Relaxed structures: R-3m BaNiF6(11-20) on I-42m Cu2CdSiTe4(001)

4 cells of BaNiF6(11-20) on 3 of Cu2CdSiTe4(001), with [2-201] along [110]; the film is strained by +1.3% and −4.2% in the plane and +1.2% along its normal. The learned potential PET-MAD placed the film on the substrate, for up to three pairs of terminations. DFT then relaxed up to 6 Å on each side of the interface, with the rest of the substrate held and the rest of the film rigid, and the same atoms of each slab alone.

The interface (20 Ba, 12 Cd, 24 Cu, 120 F, 20 Ni, 12 Si and 48 Te atoms), relaxed in r2SCAN+rVV10:
256
Lattice="6.1193 6.1193 0 -12.2386 6.1193 0 0 0 56" pbc="T T F"
Te -1.181 1.543 7.612
Te -4.917 4.6 7.609
Te 1.202 4.6 7.609
Cu -9.184 6.152 7.605
Cu -3.065 6.152 7.605
Cu 3.054 6.151 7.605
Te -7.3 7.663 7.612
Te -1.181 7.663 7.612
Te -4.917 10.719 7.609
Cd -3.066 3.055 9.149
Cd 3.054 3.055 9.149
Cd -3.066 9.174 9.149
Si -0.002 0.001 9.245
Si -6.122 6.121 9.245
Si -0.002 6.121 9.245
Te -7.547 4.713 10.813
Te -1.428 4.713 10.813
Te 4.691 4.713 10.813
Te -10.816 7.525 10.818
Te -4.696 7.525 10.818
Te 1.423 7.525 10.818
Cu -6.119 3.06 12.167
Cu 0 3.06 12.167
Cu -9.179 6.119 12.167
Cu -3.06 6.119 12.167
Cu 3.06 6.119 12.167
Cu -6.119 9.179 12.167
Te -1.655 1.655 13.523
Te -4.465 4.465 13.523
Te 1.655 4.465 13.523
Te -7.774 7.774 13.523
Te -1.655 7.774 13.523
Te -4.465 10.584 13.523
Cd 0 0 15.114
Si -3.06 3.06 15.114
Si 3.06 3.06 15.114
Cd -6.119 6.119 15.114
Cd 0 6.119 15.114
Si -3.06 9.179 15.114
Te 1.655 1.655 16.705
Te -7.774 4.465 16.705
Te -1.655 4.465 16.705
Te 4.465 4.465 16.705
Te -4.465 7.774 16.705
Te 1.655 7.774 16.705
Cu -6.119 3.06 18.061
Cu 0 3.06 18.061
Cu -9.179 6.119 18.061
Cu -3.06 6.119 18.061
Cu 3.06 6.119 18.061
Cu -6.119 9.179 18.061
Te -1.405 1.405 19.417
Te -4.714 4.714 19.417
Te 1.405 4.714 19.417
Te -7.524 7.524 19.417
Te -1.405 7.524 19.417
Te -4.714 10.834 19.417
Si 0 0 21.008
Cd -3.06 3.06 21.008
Cd 3.06 3.06 21.008
Si -6.119 6.119 21.008
Si 0 6.119 21.008
Cd -3.06 9.179 21.008
Te 1.405 1.405 22.599
Te -7.524 4.714 22.599
Te -1.405 4.714 22.599
Te 4.714 4.714 22.599
Te -4.714 7.524 22.599
Te 1.405 7.524 22.599
Cu -6.119 3.06 23.955
Cu 0 3.06 23.955
Cu -9.179 6.119 23.955
Cu -3.06 6.119 23.955
Cu 3.06 6.119 23.955
Cu -6.119 9.179 23.955
Te -1.627 1.616 25.298
Te -4.492 4.497 25.296
Te 1.623 4.458 25.308
Te -1.63 7.746 25.298
Te -7.744 7.778 25.309
Te -4.493 10.621 25.301
Si -3.107 3.013 26.833
Si -3.01 9.231 26.842
Si 3.053 3.053 26.899
Cd -0.188 5.918 26.993
Cd -5.932 6.321 26.999
Cd 6.109 6.11 27.062
Te -7.77 4.631 28.345
Te 1.652 7.613 28.332
Te 4.184 4.632 28.52
Te -10.316 7.584 28.516
Te -1.857 4.307 28.59
Te -4.252 7.921 28.594
Cu -0.17 2.602 29.393
Cu -6.119 3.064 29.437
Cu -5.976 9.588 29.388
F -0.704 1.107 30.645
F -5.431 11.094 30.617
F 0.724 3.524 30.882
F -5.489 6.486 30.911
F -6.849 8.681 30.899
F -6.777 4.068 31.024
F -0.648 5.71 30.976
F 0.656 8.136 30.986
F 4.472 5.278 31.887
F -10.636 6.88 31.946
Ni -6.141 12.197 31.949
F -1.615 3.724 32.062
F -7.775 6.757 32.123
F -4.542 8.408 32.128
Ni -0.013 4.585 32.203
F 1.608 5.388 32.227
Ni -6.15 7.551 32.182
F -1.618 8.316 32.284
F -4.553 3.817 32.39
Ni -0.027 9.125 32.41
Ba -3.078 6.07 32.483
Ba 3.041 7.604 32.511
Ba -9.194 9.137 32.487
Ba -3.083 10.665 32.506
F -5.558 11.06 33.228
F -0.631 1.036 33.27
F 0.587 3.44 33.426
F -0.704 5.605 33.533
F -5.501 6.45 33.465
F -6.77 8.633 33.454
F 0.622 7.952 33.609
F -6.843 4.106 33.661
F -2.402 2.744 34.715
F 3.708 4.275 34.701
F -8.55 5.798 34.722
F -2.435 7.325 34.73
F -9.841 7.96 34.745
F -3.69 4.924 34.779
F 2.419 6.443 34.771
F -3.729 9.5 34.76
F -4.658 2.986 35.942
F 1.454 4.504 35.93
F -10.802 6.033 35.921
F -4.679 7.573 35.944
Ba -0.022 2.262 35.992
Ni -3.075 3.794 36.001
F -1.487 4.595 36.044
Ba -6.143 5.323 36.008
Ni 3.042 5.321 35.995
F 4.636 6.134 36.006
Ni -9.209 6.848 35.995
Ba -0.029 6.842 36.013
F -7.621 7.666 36.016
Ni -3.091 8.379 36
F -1.509 9.185 36.042
Ba -6.148 9.904 35.99
F -2.48 2.679 37.23
F 3.639 4.209 37.23
F -8.599 5.739 37.23
F -2.48 7.269 37.23
F -3.724 4.841 37.265
F 2.396 6.37 37.265
F -9.843 7.9 37.265
F -3.724 9.43 37.265
F -0.644 1.07 38.42
F 0.599 3.489 38.387
F -6.763 4.13 38.42
F -0.644 5.66 38.42
F -5.52 6.548 38.387
F 0.599 8.078 38.387
F -6.763 8.719 38.42
F -5.52 11.138 38.387
F -1.63 3.764 39.631
F 4.489 5.293 39.631
F -7.749 6.823 39.631
F -1.63 8.353 39.631
F -4.554 3.807 39.686
Ni -0.032 4.551 39.658
F 1.565 5.337 39.686
Ba -3.091 6.081 39.659
F -10.673 6.867 39.686
Ni -6.151 7.611 39.658
Ba 3.028 7.61 39.659
F -4.554 8.397 39.686
Ba -9.21 9.14 39.659
Ni -0.032 9.14 39.658
Ba -3.091 10.67 39.659
Ni -6.151 12.2 39.658
F -0.664 1.016 40.934
F 0.58 3.444 40.898
F -6.783 4.076 40.934
F -0.664 5.606 40.934
F -5.54 6.504 40.898
F 0.58 8.033 40.898
F -6.783 8.665 40.934
F -5.54 11.093 40.898
F -2.461 2.724 42.056
F 3.658 4.254 42.056
F -3.704 4.895 42.089
F -8.58 5.784 42.056
F 2.416 6.425 42.089
F -2.461 7.313 42.056
F -9.823 7.954 42.089
F -3.704 9.484 42.089
F -4.695 2.972 43.272
Ni -3.108 3.773 43.323
F 1.425 4.502 43.272
Ni 3.011 5.303 43.323
F -10.814 6.032 43.272
Ni -9.227 6.833 43.323
F -4.695 7.562 43.272
Ni -3.108 8.363 43.323
Ba -0.044 2.248 43.363
F -1.523 4.577 43.398
Ba -6.163 5.308 43.363
F 4.597 6.107 43.398
Ba -0.044 6.838 43.363
F -7.642 7.637 43.398
F -1.523 9.166 43.398
Ba -6.163 9.897 43.363
F -2.507 2.638 44.545
F 3.612 4.168 44.545
F -8.627 5.698 44.545
F -2.507 7.228 44.545
F -3.757 4.812 44.608
F 2.362 6.342 44.608
F -9.877 7.872 44.608
F -3.757 9.401 44.608
F 0.608 3.551 45.772
F -5.511 6.611 45.772
F 0.608 8.141 45.772
F -5.511 11.2 45.772
F -0.649 1.126 45.862
F -6.768 4.186 45.862
F -0.649 5.716 45.862
F -6.768 8.775 45.862
Ba 3.005 3.033 46.937
Ba -3.115 6.093 46.937
Ba 3.005 7.623 46.937
Ba -3.114 10.682 46.937
F -1.638 3.745 47.033
F 4.481 5.274 47.033
F -7.758 6.804 47.033
F -1.638 8.334 47.033
Ni -0.05 4.565 47.103
Ni 6.069 6.094 47.103
Ni -6.169 7.624 47.103
Ni -0.05 9.154 47.103
F -4.579 3.852 47.196
F 1.54 5.382 47.196
F -10.698 6.912 47.196
F -4.579 8.442 47.196
F 0.584 3.419 48.276
F -5.535 6.479 48.276
F 0.584 8.009 48.276
F -5.535 11.068 48.276
F -0.747 0.987 48.363
F -6.867 4.046 48.363
F -0.747 5.576 48.363
F -6.867 8.636 48.363

The strained slab of R-3m BaNiF6(11-20) alone (20 Ba, 120 F and 20 Ni atoms), relaxed in r2SCAN+rVV10:
160
Lattice="6.1193 6.1193 0 -12.2386 6.1193 0 0 0 30.72" pbc="T T F"
F 0.729 3.567 6.699
F -5.391 6.626 6.699
F 0.729 8.156 6.699
F -5.391 11.216 6.699
F -0.617 1.123 6.84
F -6.736 4.183 6.84
F -0.617 5.712 6.84
F -6.736 8.772 6.84
F -1.591 3.713 7.823
F 4.528 5.243 7.823
F -7.71 6.772 7.823
F -1.591 8.302 7.823
Ni -0.004 4.526 7.976
Ni -6.124 7.585 7.976
Ni -0.004 9.115 7.976
Ni -6.124 12.175 7.976
F -4.543 3.816 8.114
F 1.577 5.345 8.114
Ba -3.058 6.068 8.11
F -10.662 6.875 8.114
Ba 3.062 7.598 8.11
F -4.543 8.405 8.114
Ba -9.177 9.127 8.11
Ba -3.058 10.657 8.11
F 0.58 3.33 9.174
F -5.539 6.39 9.174
F 0.581 7.92 9.174
F -5.539 10.979 9.174
F -0.703 0.896 9.319
F -6.822 3.956 9.319
F -0.703 5.486 9.319
F -6.822 8.545 9.319
F -2.399 2.778 10.428
F 3.721 4.308 10.428
F -8.518 5.838 10.428
F -2.399 7.367 10.428
F -3.644 4.958 10.504
F 2.476 6.488 10.504
F -9.763 8.018 10.504
F -3.644 9.548 10.504
F -4.639 3.003 11.617
F 1.48 4.532 11.617
F -10.759 6.062 11.617
F -4.639 7.592 11.617
Ba -0.008 2.267 11.664
Ni -3.06 3.807 11.714
Ba -6.127 5.326 11.664
Ni 3.06 5.336 11.714
Ni -9.179 6.866 11.714
Ba -0.008 6.856 11.664
Ni -3.06 8.396 11.714
Ba -6.127 9.916 11.664
F -1.482 4.603 11.798
F 4.638 6.132 11.798
F -7.601 7.662 11.799
F -1.482 9.192 11.799
F -2.477 2.679 12.943
F 3.642 4.209 12.943
F -8.596 5.739 12.943
F -2.477 7.269 12.943
F -3.721 4.841 12.979
F 2.398 6.371 12.979
F -9.84 7.901 12.979
F -3.721 9.43 12.979
F -0.641 1.07 14.133
F 0.602 3.489 14.101
F -6.76 4.13 14.133
F -0.641 5.66 14.133
F -5.518 6.548 14.101
F 0.602 8.078 14.101
F -6.76 8.719 14.133
F -5.518 11.138 14.101
F -1.627 3.764 15.345
F 4.492 5.293 15.345
F -7.746 6.823 15.345
F -1.627 8.353 15.345
F -4.551 3.807 15.399
Ni -0.029 4.551 15.372
F 1.568 5.337 15.399
Ba -3.088 6.081 15.373
F -10.67 6.867 15.399
Ni -6.148 7.611 15.372
Ba 3.031 7.61 15.373
F -4.551 8.397 15.399
Ba -9.207 9.14 15.373
Ni -0.029 9.14 15.372
Ba -3.088 10.67 15.373
Ni -6.148 12.2 15.372
F -0.661 1.016 16.648
F 0.583 3.444 16.612
F -6.78 4.076 16.648
F -0.661 5.606 16.648
F -5.537 6.504 16.612
F 0.583 8.034 16.612
F -6.78 8.665 16.648
F -5.537 11.093 16.612
F -2.458 2.724 17.77
F 3.661 4.254 17.77
F -3.701 4.895 17.802
F -8.577 5.784 17.77
F 2.419 6.425 17.802
F -2.458 7.313 17.77
F -9.82 7.955 17.802
F -3.701 9.484 17.802
F -4.692 2.972 18.986
Ni -3.105 3.774 19.036
F 1.428 4.502 18.986
Ni 3.014 5.303 19.036
F -10.811 6.032 18.986
Ni -9.225 6.833 19.036
F -4.692 7.562 18.986
Ni -3.105 8.363 19.036
Ba -0.041 2.248 19.077
F -1.52 4.577 19.112
Ba -6.16 5.308 19.077
F 4.6 6.107 19.112
Ba -0.041 6.838 19.077
F -7.639 7.637 19.112
F -1.52 9.166 19.112
Ba -6.16 9.897 19.077
F -2.504 2.638 20.259
F 3.615 4.168 20.259
F -3.754 4.812 20.321
F -8.624 5.698 20.259
F 2.365 6.342 20.321
F -2.504 7.228 20.259
F -9.874 7.872 20.321
F -3.754 9.402 20.321
F 0.611 3.551 21.486
F -5.509 6.611 21.486
F 0.611 8.141 21.486
F -5.509 11.201 21.486
F -0.646 1.126 21.576
F -6.765 4.186 21.576
F -0.646 5.716 21.576
F -6.765 8.775 21.576
Ba 3.008 3.033 22.65
F -1.635 3.745 22.747
F 4.484 5.275 22.747
Ba -3.112 6.093 22.65
F -7.755 6.804 22.747
Ba 3.008 7.623 22.65
F -1.635 8.334 22.747
Ba -3.112 10.682 22.65
Ni -0.047 4.565 22.817
Ni 6.072 6.095 22.817
Ni -6.167 7.624 22.817
Ni -0.047 9.154 22.817
F -4.576 3.852 22.909
F 1.543 5.382 22.909
F -10.695 6.912 22.909
F -4.576 8.442 22.909
F 0.587 3.419 23.989
F -5.532 6.479 23.989
F 0.587 8.009 23.989
F -5.532 11.068 23.989
F -0.744 0.987 24.077
F -6.864 4.046 24.077
F -0.744 5.576 24.077
F -6.864 8.636 24.077
